Relaxed structures: I41/amd YSi2(103) on P6/mmm BaAg5(10-10)

3 cells of YSi2(103) on 4 of BaAg5(10-10), with [33-1] along [1-216]; the film is strained by −1.8% and −3.4% in the plane and +3.2% along its normal. The learned potential PET-MAD placed the film on the substrate, for up to three pairs of terminations. DFT then relaxed up to 6 Å on each side of the interface, with the rest of the substrate held and the rest of the film rigid, and the same atoms of each slab alone.

The interface (60 Ag, 12 Ba, 48 Si and 24 Y atoms), relaxed in r2SCAN+rVV10:
144
Lattice="9.0812 5.8249 0 -9.0812 5.8249 0 0 0 40.32" pbc="T T F"
Ba -4.537 2.912 7.064
Ba 0.004 2.912 7.064
Ba -4.537 8.737 7.064
Ba 0.004 8.737 7.064
Ag -6.815 5.824 7.224
Ag -2.275 5.824 7.224
Ag 2.266 5.824 7.224
Ag 6.806 5.824 7.224
Ag -0.004 0.003 8.884
Ag -4.545 5.828 8.884
Ag -0.004 5.828 8.884
Ag 4.537 5.828 8.884
Ag -2.273 1.476 9.655
Ag 2.268 1.476 9.655
Ag -2.272 4.35 9.66
Ag 2.268 4.35 9.66
Ag -2.273 7.301 9.655
Ag 2.268 7.301 9.655
Ag -2.272 10.175 9.66
Ag 2.268 10.175 9.66
Ag -4.543 2.914 10.467
Ag -0.002 2.913 10.467
Ag 4.538 2.913 10.467
Ag -0.002 8.739 10.467
Ba 0 0 12.174
Ag -2.27 2.913 12.174
Ag 2.27 2.913 12.174
Ba -4.541 5.825 12.174
Ba 0 5.825 12.174
Ba 4.541 5.825 12.174
Ag -2.27 8.737 12.174
Ag 2.27 8.737 12.174
Ag -4.541 2.913 13.856
Ag 0 2.913 13.856
Ag 4.541 2.913 13.856
Ag 0 8.737 13.856
Ag -2.27 1.456 14.697
Ag 2.27 1.456 14.697
Ag -6.811 4.369 14.697
Ag -2.27 4.369 14.697
Ag 2.27 4.369 14.697
Ag 6.811 4.369 14.697
Ag -2.27 7.281 14.697
Ag 2.27 7.281 14.697
Ag 0 0 15.537
Ag -4.541 5.825 15.537
Ag 0 5.825 15.537
Ag 4.541 5.825 15.537
Ag 6.771 5.852 17.131
Ba 0.032 2.9 17.161
Ag -2.316 5.832 17.198
Ag 2.32 5.834 17.238
Ag -6.771 5.857 17.218
Ba 4.529 8.715 17.215
Ba 4.396 2.949 17.304
Ba 0.035 8.736 17.256
Ag 0.055 5.797 18.734
Ag 9.024 5.855 18.847
Ag -4.479 5.831 19.173
Ag 4.229 5.901 19.281
Ag 6.528 4.376 19.435
Ag 6.619 7.203 19.599
Ag -2.207 7.43 19.583
Ag 2.219 10.211 19.624
Ag -2.185 4.351 19.7
Ag -6.797 7.207 19.815
Ag 2.081 4.295 20.085
Ag 2.03 7.431 20.128
Ag -4.545 3.113 20.364
Ag -0.102 2.523 20.458
Ag -4.507 8.556 20.668
Ag -0.213 9.474 20.735
Si -0.26 6.845 21.089
Si 8.575 6.145 21.523
Si -0.451 4.54 21.731
Si -5.724 6.351 22.162
Si 3.4 4.369 22.329
Si 3.26 8.161 22.348
Y -2.6 2.421 22.587
Y 6.416 4.382 22.605
Y -2.748 6.251 22.56
Si -0.71 8.188 23.049
Si -4.848 4.346 23.113
Y 1.265 2.435 23.308
Si 4.328 6.298 23.267
Y 1.312 10.234 23.335
Y 1.36 6.221 23.399
Si -4.801 8.227 23.361
Si 8.205 6.29 23.866
Si -0.944 4.381 24.006
Si -2.843 8.233 24.729
Si -3.188 4.338 24.786
Si 6.027 6.304 24.827
Si 0.516 8.235 25.334
Si -8.324 6.275 25.535
Si 0.761 4.371 25.595
Y 3.817 4.363 25.628
Y -5.284 6.291 25.612
Y 3.781 8.232 25.605
Y -1.383 2.419 26.343
Si 1.609 10.079 26.327
Si 1.648 2.403 26.353
Y -1.4 6.278 26.377
Si 1.602 6.399 26.355
Y -1.384 10.196 26.379
Si -3.573 4.37 27.096
Si 5.508 6.311 27.096
Si -3.573 8.253 27.096
Si 3.351 2.4 27.919
Si -5.73 4.341 27.919
Si 3.351 6.283 27.919
Y 1.205 4.349 28.623
Si -1.829 4.351 28.622
Y -7.877 6.291 28.623
Si 7.252 6.293 28.622
Si -1.829 8.235 28.622
Y 1.205 8.233 28.623
Si -0.922 2.409 29.449
Y 5.133 4.353 29.441
Y -3.949 6.295 29.441
Si -0.922 6.292 29.449
Y 5.133 8.236 29.441
Si -0.922 10.176 29.449
Si 2.972 2.414 30.193
Si -6.109 4.355 30.193
Si 2.972 6.297 30.193
Si 0.775 2.41 31.019
Si 0.775 6.294 31.019
Si 0.775 10.177 31.019
Si -4.426 4.347 31.828
Y -1.378 4.35 31.767
Si 4.656 6.289 31.828
Y 7.703 6.292 31.767
Si -4.426 8.231 31.828
Y -1.378 8.234 31.767
Y 2.458 4.349 32.439
Y -6.623 6.291 32.439
Y 2.458 8.233 32.439
Si -3.523 2.406 32.762
Si 5.559 4.348 32.762
Si -3.523 6.29 32.762
Si 0.397 2.41 33.278
Si 0.397 6.293 33.278
Si 0.397 10.176 33.278

The strained slab of I41/amd YSi2(103) alone (48 Si and 24 Y atoms), relaxed in r2SCAN+rVV10:
72
Lattice="9.0812 5.8249 0 -9.0812 5.8249 0 0 0 25.92" pbc="T T F"
Si -0.352 6.366 6.671
Si -0.469 4.352 7.803
Si -0.466 0.47 7.876
Si -0.496 8.261 7.97
Si 3.405 4.355 8.371
Si -5.69 6.312 8.396
Si 3.401 8.241 8.375
Y -2.505 2.417 8.698
Y 6.57 4.345 8.736
Y -2.57 6.323 8.757
Si -4.687 4.362 9.162
Si 4.398 6.301 9.163
Si -4.707 8.249 9.209
Y 1.326 6.283 9.316
Y 1.302 10.207 9.323
Y 1.298 2.417 9.388
Si -0.844 4.378 10.127
Si 8.233 6.302 10.125
Si -0.696 8.213 10.362
Si -3.088 4.36 10.893
Si 6.006 6.289 10.896
Si -3.043 8.263 10.894
Y 3.81 4.362 11.633
Y -5.256 6.294 11.631
Y 3.897 8.258 11.588
Si 0.838 4.509 11.713
Si -8.243 6.19 11.699
Si 1.556 6.735 12.243
Si 1.579 9.814 12.278
Si 1.661 2.429 12.376
Y -1.337 2.42 12.455
Y -1.388 6.302 12.496
Y -1.37 10.182 12.471
Si -3.604 4.375 13.157
Si 5.477 6.317 13.157
Si -3.604 8.258 13.157
Si 3.321 2.405 13.981
Si -5.761 4.347 13.981
Si 3.321 6.289 13.981
Si -1.86 4.357 14.683
Y 1.174 4.355 14.685
Y -7.907 6.297 14.685
Si 7.222 6.299 14.683
Si -1.859 8.24 14.683
Y 1.174 8.239 14.685
Si -0.953 2.415 15.51
Y 5.102 4.359 15.502
Y -3.979 6.3 15.502
Si -0.953 6.298 15.51
Y 5.102 8.242 15.502
Si -0.953 10.181 15.51
Si 2.941 2.419 16.255
Si -6.14 4.361 16.255
Si 2.941 6.303 16.255
Si 0.744 2.416 17.08
Si 0.744 6.299 17.08
Si 0.744 10.183 17.08
Y -1.409 4.356 17.829
Y 7.672 6.298 17.829
Y -1.409 8.239 17.829
Si -4.456 4.353 17.89
Si 4.625 6.295 17.89
Si -4.456 8.236 17.89
Y 2.427 4.355 18.501
Y -6.654 6.297 18.501
Y 2.427 8.239 18.501
Si -3.553 2.412 18.823
Si 5.528 4.354 18.823
Si -3.553 6.295 18.823
Si 0.366 2.415 19.339
Si 0.366 6.299 19.339
Si 0.366 10.182 19.339

The interface (60 Ag, 12 Ba, 48 Si and 24 Y atoms), relaxed in r2SCAN+rVV10:
144
Lattice="9.0812 5.8249 0 -9.0812 5.8249 0 0 0 40.32" pbc="T T F"
Ag -0.005 0.002 6.746
Ag -4.546 5.827 6.746
Ag -0.005 5.827 6.746
Ag 4.536 5.827 6.746
Ag -6.814 4.408 7.494
Ag -2.274 4.408 7.494
Ag 2.267 4.408 7.494
Ag 6.807 4.408 7.494
Ag -6.814 7.246 7.495
Ag -2.274 7.246 7.495
Ag 2.267 7.246 7.495
Ag 6.807 7.246 7.495
Ag -4.545 2.915 8.091
Ag -0.004 2.915 8.091
Ag 4.536 2.915 8.091
Ag -0.004 8.74 8.091
Ag -2.272 2.914 9.929
Ag 2.269 2.914 9.929
Ba -4.547 5.824 9.935
Ba -0.006 5.825 9.935
Ba 4.534 5.824 9.935
Ba 9.075 5.825 9.935
Ag -2.272 8.739 9.929
Ag 2.269 8.739 9.929
Ag -4.541 2.913 11.6
Ag 0 2.913 11.6
Ag 4.541 2.913 11.6
Ag 0 8.737 11.6
Ag -2.27 1.456 12.441
Ag 2.27 1.456 12.441
Ag -6.811 4.369 12.441
Ag -2.27 4.369 12.441
Ag 2.27 4.369 12.441
Ag 6.811 4.369 12.441
Ag -2.27 7.281 12.441
Ag 2.27 7.281 12.441
Ag 0 0 13.281
Ag -4.541 5.825 13.281
Ag 0 5.825 13.281
Ag 4.541 5.825 13.281
Ba -4.541 2.913 14.963
Ba 0 2.913 14.963
Ba 4.541 2.913 14.963
Ag -6.811 5.825 14.963
Ag -2.27 5.825 14.963
Ag 2.27 5.825 14.963
Ag 6.811 5.825 14.963
Ba 0 8.737 14.963
Ag -0.003 5.836 16.639
Ag 4.53 5.814 16.637
Ag -0.002 11.629 16.636
Ag -4.558 5.834 16.652
Ag 2.212 4.369 17.447
Ag -2.261 7.285 17.401
Ag -2.257 10.176 17.407
Ag 2.205 1.446 17.453
Ag -6.757 4.369 17.545
Ag -2.323 4.378 17.499
Ag 6.769 7.258 17.51
Ag 2.324 7.257 17.552
Ag 4.502 2.888 18.161
Ag 0.091 8.726 18.233
Ag -0.138 2.917 18.29
Ag -4.524 2.902 18.394
Ag 2.059 2.927 19.846
Ag -2.194 8.723 19.817
Ba -0.077 11.493 19.95
Ba 4.624 5.591 19.981
Ba -4.485 6.021 20.022
Ba -0.15 5.962 19.962
Ag -2.355 2.894 20.215
Ag 2.371 8.672 20.212
Si -6.515 4.742 22.008
Si 2.555 6.72 21.992
Si 2.953 2.788 22.067
Si -2.417 4.667 22.331
Si 6.673 6.784 22.338
Si -2.506 8.634 22.275
Y 0.683 4.681 23.025
Y 0.566 8.641 22.976
Y 0.676 0.923 23.066
Si -1.591 6.676 23.339
Si -1.594 10.593 23.343
Si -1.552 2.814 23.51
Y 4.471 8.637 23.46
Y 4.521 4.78 23.664
Y -4.554 6.657 23.678
Si 2.376 2.812 24.309
Si -6.777 4.716 24.303
Si 2.303 6.723 24.288
Si 0.153 2.812 25.119
Si 0.087 6.684 25.075
Si 0.081 10.572 25.079
Si -5.033 4.719 25.81
Si 4.045 6.716 25.8
Si 4.08 2.808 25.857
Y -2 4.743 25.862
Y 7.081 6.696 25.857
Y -2 8.628 25.881
Si -4.118 2.803 26.646
Y 1.917 8.632 26.645
Y 1.943 4.748 26.663
Si 4.961 4.775 26.651
Y -7.139 6.695 26.666
Si -4.123 6.665 26.655
Si -0.225 2.82 27.379
Si -0.225 6.703 27.379
Si -0.225 10.587 27.379
Si -2.382 2.792 28.202
Si 6.699 4.733 28.202
Si -2.382 6.675 28.202
Si 1.519 2.802 28.905
Y -4.529 4.742 28.907
Si 1.519 6.685 28.905
Y 4.553 6.683 28.907
Y -4.529 8.625 28.907
Si 1.519 10.568 28.905
Y -0.601 0.862 29.724
Y -0.601 4.745 29.724
Si 2.425 4.743 29.732
Si -6.656 6.685 29.732
Y -0.601 8.628 29.724
Si 2.425 8.626 29.732
Si -2.762 2.806 30.477
Si 6.319 4.747 30.477
Si -2.762 6.689 30.477
Si 4.122 4.744 31.302
Si -4.959 6.686 31.302
Si 4.122 8.627 31.302
Si -1.078 2.798 32.111
Y 1.969 2.801 32.05
Y -7.112 4.742 32.05
Si -1.078 6.681 32.111
Y 1.969 6.684 32.05
Si -1.078 10.564 32.111
Y -3.275 4.742 32.722
Y 5.806 6.683 32.722
Y -3.275 8.625 32.722
Si -0.175 0.857 33.045
Si -0.175 4.74 33.045
Si -0.175 8.623 33.045
Si 3.744 4.743 33.561
Si -5.337 6.685 33.561
Si 3.745 8.627 33.561
